Relaxed structures from a DFT study of a free-standing 1.26 nm diameter [001] nanowire of NiSi (Pnma); 58 atoms per repeat

They can include metastable forms, forms that only their symmetry keeps from distorting, and reference structures, such as a clean host or a free molecule. Many lattices were held, and may come from another functional.

A wire (29 Ni and 29 Si atoms), relaxed in PBEsol:
58
Lattice="5.5713 0 0 0 23.3 0 0 -11.65 20.1784" pbc="T F F"
Ni 1.659 4.57 4.362
Ni 3.883 5.825 4.422
Ni 1.659 7.079 4.362
Si 3.03 3.062 5.148
Si 3.03 8.588 5.147
Si 5.234 4.235 5.238
Si 5.234 7.414 5.238
Ni 1.124 2.354 5.974
Si 2.392 5.825 6.031
Ni 1.124 9.295 5.973
Ni 4.464 2.844 6.86
Ni 4.464 8.806 6.86
Ni 4.49 5.825 6.971
Ni 0.999 4.431 7.142
Ni 0.999 7.219 7.142
Si 2.696 1.549 7.42
Si 2.696 10.101 7.42
Si 3.162 4.252 7.924
Si 3.162 7.398 7.924
Si 0.473 2.442 8.331
Si 0.473 9.207 8.33
Si 0.419 5.825 8.782
Ni 3.872 2.429 9.335
Ni 3.872 9.221 9.335
Ni 1.793 1.126 9.498
Ni 3.824 5.825 9.486
Ni 1.793 10.524 9.498
Ni 1.703 4.078 9.605
Ni 1.703 7.572 9.605
Si 5.335 1.104 10.439
Si 5.07 4.065 10.394
Si 5.07 7.586 10.394
Si 5.335 10.546 10.439
Si 2.289 5.825 11.14
Si 2.455 2.456 11.156
Si 2.455 9.194 11.156
Ni 4.61 5.825 11.885
Ni 4.504 2.56 12.056
Ni 1.071 4.105 12.063
Ni 1.071 7.545 12.063
Ni 4.504 9.09 12.056
Ni 0.995 1.293 12.29
Ni 0.995 10.357 12.289
Si 3.323 4.307 12.934
Si 3.323 7.343 12.934
Si 0.473 5.825 13.642
Si 2.63 1.902 13.698
Si 2.629 9.748 13.698
Si 0.232 2.614 13.936
Si 0.232 9.036 13.936
Ni 1.761 4.168 14.513
Ni 1.761 7.483 14.513
Ni 3.826 5.825 14.66
Ni 3.93 3.219 14.903
Ni 3.929 8.431 14.903
Si 5.458 4.543 15.787
Si 5.458 7.107 15.787
Si 2.012 5.825 16.142

A wire (29 Ni and 29 Si atoms), relaxed in r2SCAN:
58
Lattice="5.5713 0 0 0 23.3 0 0 -11.65 20.1784" pbc="T F F"
Ni 1.655 4.552 4.372
Ni 3.891 5.824 4.428
Ni 1.655 7.099 4.373
Si 3.04 3.036 5.129
Si 3.039 8.615 5.13
Si 5.218 4.198 5.222
Si 5.218 7.451 5.222
Ni 1.143 2.328 5.975
Si 2.388 5.825 6.026
Ni 1.142 9.323 5.976
Ni 4.463 2.837 6.868
Ni 4.463 8.813 6.868
Ni 4.486 5.824 6.963
Ni 0.998 4.415 7.127
Ni 0.997 7.235 7.127
Si 2.703 1.547 7.44
Si 2.703 10.103 7.44
Si 3.16 4.254 7.917
Si 3.16 7.395 7.917
Si 0.476 2.428 8.333
Si 0.476 9.222 8.333
Si 0.42 5.825 8.762
Ni 3.878 2.443 9.359
Ni 3.878 9.207 9.359
Ni 1.797 1.122 9.509
Ni 3.838 5.825 9.491
Ni 1.797 10.528 9.508
Ni 1.705 4.086 9.601
Ni 1.705 7.564 9.601
Si 5.332 1.091 10.43
Si 5.092 4.08 10.402
Si 5.092 7.57 10.402
Si 5.332 10.559 10.429
Si 2.456 2.455 11.168
Si 2.314 5.825 11.152
Si 2.456 9.195 11.168
Ni 4.596 5.825 11.927
Ni 4.51 2.564 12.055
Ni 1.084 4.114 12.07
Ni 1.084 7.536 12.07
Ni 4.51 9.086 12.054
Ni 0.995 1.264 12.266
Ni 0.995 10.386 12.265
Si 3.305 4.29 12.944
Si 3.306 7.36 12.944
Si 2.606 1.893 13.693
Si 0.482 5.825 13.674
Si 2.606 9.757 13.693
Si 0.243 2.558 13.932
Si 0.243 9.092 13.931
Ni 1.747 4.128 14.525
Ni 1.747 7.522 14.524
Ni 3.805 5.825 14.659
Ni 3.948 3.174 14.878
Ni 3.948 8.476 14.878
Si 5.436 4.546 15.778
Si 5.436 7.105 15.778
Si 1.956 5.826 16.109
